Relaxed surfaces of HgSn3Mg2I12 (P-1)

Miller indices refer to the conventional cell with roughly a = 8.8 Å, b = 11.6 Å, c = 7.5 Å, alpha = 90.0°, beta = 90.0°, gamma = 100.9°. A slab's termination, or an adsorbate's site, needn't be the most stable one. Unless it was free, the lattice is the bulk crystal's, which may come from another functional.

A (001) slab (2 Hg, 24 I, 4 Mg and 6 Sn atoms), relaxed in r2SCAN:
36
Lattice="8.8688 0 0 -2.1735 11.3438 0 0 0 25.2975" pbc="T T F"
I 2.155 1.319 7.16
I 4.647 5.019 7.241
I 6.758 1.458 7.317
I -0.119 5.22 7.337
I 2.057 8.786 7.264
I 6.779 8.915 7.318
Hg -0.01 0.093 9.028
Sn 4.425 0.093 9.028
Sn 2.223 3.892 8.999
Mg 6.701 3.884 9.026
Mg -0.025 7.646 9.029
Sn 4.453 7.638 9.056
I -0.103 2.614 10.737
I 6.795 6.31 10.718
I -0.082 10.071 10.738
I 4.62 2.743 10.792
I 2.029 6.51 10.815
I 4.521 10.21 10.895
I 2.145 1.412 14.402
I 4.638 5.112 14.483
I 2.047 8.879 14.506
I 6.748 1.551 14.56
I -0.129 5.312 14.579
I 6.769 9.008 14.56
Sn 2.214 3.985 16.241
Hg -0.019 0.186 16.27
Sn 4.415 0.186 16.27
Mg 6.692 3.977 16.268
Mg -0.035 7.738 16.271
Sn 4.443 7.73 16.299
I -0.112 2.707 17.98
I 4.61 2.836 18.034
I 6.786 6.403 17.96
I -0.091 10.164 17.98
I 2.019 6.603 18.057
I 4.512 10.303 18.138

A (011) slab (2 Hg, 24 I, 4 Mg and 6 Sn atoms), relaxed in r2SCAN with the first 14 atoms held:
36
Lattice="8.8688 0 0 -2.1639 13.3804 0 0 0 26.3424" pbc="T T F"
I 2.456 10.812 10.985
I 2.057 4.423 11.289
I 6.779 4.502 11.404
Mg -0.025 2.508 12.156
Sn 4.453 2.487 12.174
I 6.795 0.471 12.853
I 2.029 0.587 13.043
I -0.019 7.739 13.3
I 4.584 7.77 13.507
Sn 2.251 5.697 14.207
Hg 6.686 5.697 14.207
I -0.082 3.623 14.906
I 4.521 3.655 15.113
I 2.474 10.806 15.371
I 0.249 11.74 7.153
I 4.898 11.387 7.563
Sn 2.165 9.597 8.211
I -0.239 7.745 8.687
Hg 6.176 9.091 8.951
I 4.169 7.195 9.105
I 4.732 1.253 9.221
I -0.084 1.431 9.4
Sn 0.09 12.819 9.997
Mg 4.626 12.749 10.139
I 6.654 10.859 11.188
I 6.617 10.786 15.303
Sn 0.037 8.842 16.275
Mg 4.558 8.828 16.261
I 6.626 6.837 17.018
I 2.47 6.947 17.138
I 2.101 0.561 17.358
I 6.895 0.601 17.606
Mg 6.74 12.007 17.829
Sn 2.317 12.175 18.083
I 4.699 10.03 18.86
I -0.216 10.25 19.118

A (01-1) slab (2 Hg, 24 I, 4 Mg and 6 Sn atoms), relaxed in r2SCAN with the first 24 atoms held:
36
Lattice="8.8688 0 0 -2.1831 13.5369 0 0 0 28.7875" pbc="T T F"
I 4.638 11.112 11.318
I -0.129 11.333 11.292
Mg 2.148 0.751 11.424
Sn 6.626 0.759 11.451
I 2.092 3.714 11.569
I 6.695 3.916 11.628
I 2.145 7.943 13.229
I 6.748 8.144 13.288
Sn 2.214 11.1 13.406
Mg 6.692 11.108 13.433
I 4.202 0.747 13.539
I 0.1 0.526 13.565
I 4.221 4.723 15.39
I 0.074 4.861 15.367
Hg -0.019 7.906 15.463
Sn 4.415 7.906 15.463
I 4.61 11.089 15.536
I -0.112 10.951 15.559
I 6.811 1.528 17.387
I 2.045 1.749 17.361
Mg 2.139 4.704 17.492
Sn 6.617 4.712 17.52
I 2.082 7.667 17.638
I 6.685 7.869 17.697
I 2.53 4.212 6.95
I 7.157 4.313 7.614
Hg 0.716 3.608 8.976
I 0.162 0.714 9.294
I 4.302 1.07 9.25
Sn 4.719 4.084 9.383
Mg -0.058 1.845 19.532
Sn 4.36 1.407 19.633
I 0.101 4.676 19.639
I 4.191 4.436 19.667
I 1.909 1.093 21.418
I 6.771 1.461 21.499

A (1-11) slab (3 Hg, 36 I, 6 Mg and 9 Sn atoms), relaxed in r2SCAN with the first 18 atoms held:
54
Lattice="11.4579 0 0 5.0961 12.1466 0 0 0 28.3937" pbc="T T F"
I 5.134 5.154 12.395
I 3.46 1.215 12.593
I 6.985 9.208 12.636
Hg 2.286 4.011 12.905
Sn 4.004 8.069 12.878
Sn 5.665 12.099 12.931
I 12.571 6.806 13.216
I 14.142 10.96 13.173
I 10.897 2.867 13.414
I 6.708 2.017 15.046
I 10.1 10.348 15.058
I 8.6 6.367 15.179
Mg 3.988 0.946 15.501
Sn 5.722 5.013 15.522
Mg 7.457 9.081 15.544
I 2.845 3.66 15.866
I 4.737 8.009 15.999
I 6.441 11.825 15.987
I 10.135 3.227 7.159
I 11.704 7.26 7.395
I 13.077 11.737 7.427
Sn 8.83 5.947 7.536
I 6.004 4.48 7.71
Sn 9.988 10.134 7.75
Hg 6.365 1.801 8.21
I 7.406 8.856 8.192
I 3.714 0.723 8.286
I 14.692 8.434 9.809
I 16.437 12.129 9.796
I 13.262 4.38 9.955
Sn 10.411 2.943 10.185
Mg 12.124 7.08 10.239
Mg 13.69 11.173 10.27
I 9.319 5.979 10.497
I 10.962 9.86 10.599
I 7.525 1.683 10.925
I 10.26 3.227 17.506
I 13.815 11.267 17.543
I 12.184 7.135 17.852
Sn 7.401 1.952 18.125
Sn 10.917 10.056 18.144
Hg 8.888 5.955 18.171
I 4.464 0.778 18.397
I 7.993 8.8 18.451
I 6.126 4.823 18.654
Mg 10.946 2.824 20.217
Mg 14.475 11.078 20.299
I 0.463 0.154 20.351
I 3.998 8.409 20.45
I 2.051 3.982 20.463
Sn 12.785 6.96 20.734
I 9.703 5.523 20.917
I 8.434 1.654 21.167
I 11.822 10.166 21.159
